Relaxed structures: In0.125Ga0.875N/Al0.1875Ga0.8125N on GaN(0001)

Each layer is strained to the substrate's lattice, and an alloy is one quasirandom cell.

A superlattice of the two layers (Al6Ga38In4N48), relaxed in r2SCAN:
96
Lattice="6.364 0 0 -3.182 5.5114 0 0 0 31.2725" pbc="T T T"
N 1.692 0.88 0.598
N 4.672 0.88 0.598
N 3.182 3.667 0.608
N 0 3.784 0.634
In 0 1.827 1.344
Ga 3.182 1.841 1.316
Ga -1.605 4.609 1.28
Ga 1.605 4.609 1.28
N -1.686 4.657 3.232
N 1.686 4.657 3.232
N 3.182 1.839 3.309
N 0 1.742 3.441
Ga 3.182 3.689 3.947
Ga 1.6 0.907 4.005
Ga 4.764 0.907 4.005
In 0 3.721 4.034
N 3.182 3.676 5.928
N 1.598 0.904 5.972
N 4.766 0.904 5.972
N 0 3.674 6.144
Ga 0 1.812 6.648
Ga 3.182 1.842 6.603
Ga -1.614 4.591 6.656
Ga 1.614 4.591 6.656
N 0 1.829 8.613
N 3.182 1.85 8.554
N -1.61 4.592 8.597
N 1.61 4.592 8.597
Ga 1.611 0.917 9.218
Ga 4.753 0.917 9.218
Ga 0 3.69 9.215
Ga 3.182 3.666 9.256
N 1.693 0.877 11.146
N 4.671 0.877 11.146
N 3.182 3.666 11.216
N 0 3.785 11.167
Ga -1.596 4.611 11.842
Ga 1.596 4.611 11.842
In 0 1.828 11.885
Ga 3.182 1.829 11.879
N -1.685 4.66 13.795
N 1.685 4.66 13.795
N 3.182 1.834 13.865
N 0 1.737 13.987
Ga 3.182 3.684 14.5
Ga 1.602 0.911 14.57
Ga 4.762 0.911 14.57
In 0 3.716 14.585
N 1.6 0.944 16.546
N 4.764 0.944 16.546
N 3.182 3.629 16.481
N 0 3.635 16.694
Al 3.182 1.836 17.137
Al 0 1.811 17.155
Ga -1.613 4.589 17.185
Ga 1.613 4.589 17.185
N 0 1.813 19.04
N 3.182 1.878 19.041
N -1.637 4.568 19.127
N 1.637 4.568 19.127
Ga 1.595 0.919 19.705
Ga 4.769 0.919 19.705
Ga 0 3.655 19.694
Al 3.182 3.658 19.722
N 1.593 0.917 21.649
N 4.771 0.917 21.649
N 0 3.665 21.646
N 3.182 3.663 21.61
Ga 0 1.831 22.285
Ga 3.182 1.835 22.284
Ga -1.595 4.586 22.273
Ga 1.595 4.586 22.273
N 0 1.833 24.23
N 3.182 1.834 24.227
N -1.591 4.594 24.227
N 1.591 4.594 24.227
Ga 1.591 0.92 24.874
Ga 4.773 0.92 24.874
Ga 0 3.672 24.864
Ga 3.182 3.672 24.856
N 1.591 0.96 26.834
N 4.773 0.96 26.834
N 0 3.636 26.814
N 3.182 3.636 26.795
Al 0 1.839 27.423
Al 3.182 1.845 27.41
Ga -1.597 4.591 27.422
Ga 1.597 4.591 27.422
N 0 1.845 29.316
N 3.182 1.894 29.295
N -1.632 4.574 29.365
N 1.632 4.574 29.365
Ga 1.611 0.926 29.944
Ga 4.753 0.926 29.944
Ga 0 3.691 29.971
Al 3.182 3.668 29.972

A superlattice of the two layers (Al4Ga41In3N48), relaxed in r2SCAN:
96
Lattice="6.364 0 0 -3.182 5.5114 0 0 0 31.2725" pbc="T T T"
N 0 1.732 0.643
N -1.686 4.65 0.632
N 1.686 4.65 0.632
N 3.182 1.841 0.701
Ga 1.582 0.917 1.342
Ga 4.782 0.917 1.342
Ga 3.182 3.688 1.338
In 0 3.679 1.372
N 1.586 0.921 3.314
N 4.778 0.921 3.314
N 3.182 3.683 3.303
N 0 3.677 3.487
Ga 0 1.823 4.019
Ga 3.182 1.845 3.952
Ga -1.611 4.605 4.004
Ga 1.611 4.605 4.004
N 3.182 1.852 5.906
N -1.607 4.6 5.948
N 1.607 4.6 5.948
N 0 1.835 5.977
Ga 1.613 0.922 6.578
Ga 4.751 0.922 6.578
Ga 0 3.698 6.572
Ga 3.182 3.672 6.604
N 1.693 0.879 8.507
N 4.671 0.879 8.507
N 0 3.787 8.521
N 3.182 3.668 8.567
In 0 1.831 9.247
Ga 3.182 1.833 9.237
Ga -1.596 4.611 9.197
Ga 1.596 4.611 9.197
N -1.682 4.653 11.149
N 1.682 4.652 11.15
N 3.182 1.833 11.228
N 0 1.737 11.35
Ga 1.601 0.903 11.922
Ga 4.763 0.903 11.922
Ga 3.182 3.685 11.862
In 0 3.715 11.958
N 3.182 3.669 13.848
N 1.602 0.898 13.892
N 4.763 0.898 13.892
N 0 3.672 14.068
Ga 3.182 1.836 14.537
Ga 0 1.804 14.555
Ga -1.615 4.587 14.584
Ga 1.615 4.587 14.584
N 0 1.816 16.503
N 3.182 1.874 16.504
N -1.638 4.567 16.534
N 1.638 4.567 16.534
Ga 1.595 0.911 17.14
Ga 4.77 0.911 17.14
Ga 0 3.664 17.121
Al 3.182 3.663 17.148
N 3.182 3.665 19.04
N 1.593 0.912 19.087
N 4.771 0.912 19.087
N 0 3.667 19.078
Ga 0 1.831 19.718
Ga 3.182 1.835 19.717
Ga -1.595 4.583 19.712
Ga 1.595 4.583 19.712
N 0 1.832 21.667
N 3.182 1.833 21.664
N -1.592 4.591 21.667
N 1.592 4.591 21.667
Ga 1.592 0.918 22.312
Ga 4.772 0.918 22.312
Ga 0 3.67 22.302
Ga 3.182 3.669 22.303
N 3.182 3.633 24.247
N 1.592 0.956 24.273
N 4.772 0.956 24.273
N 0 3.635 24.253
Al 0 1.835 24.854
Al 3.182 1.838 24.858
Ga -1.593 4.59 24.87
Ga 1.593 4.59 24.87
N 0 1.84 26.74
N 3.182 1.881 26.748
N -1.624 4.573 26.818
N 1.624 4.573 26.818
Ga 1.596 0.93 27.399
Ga 4.768 0.93 27.399
Ga 0 3.668 27.426
Al 3.182 3.664 27.405
N 1.599 0.929 29.343
N 4.764 0.929 29.343
N 3.182 3.663 29.294
N 0 3.674 29.381
Ga 0 1.82 29.983
Ga 3.182 1.846 30.004
Ga -1.613 4.602 29.97
Ga 1.613 4.602 29.97
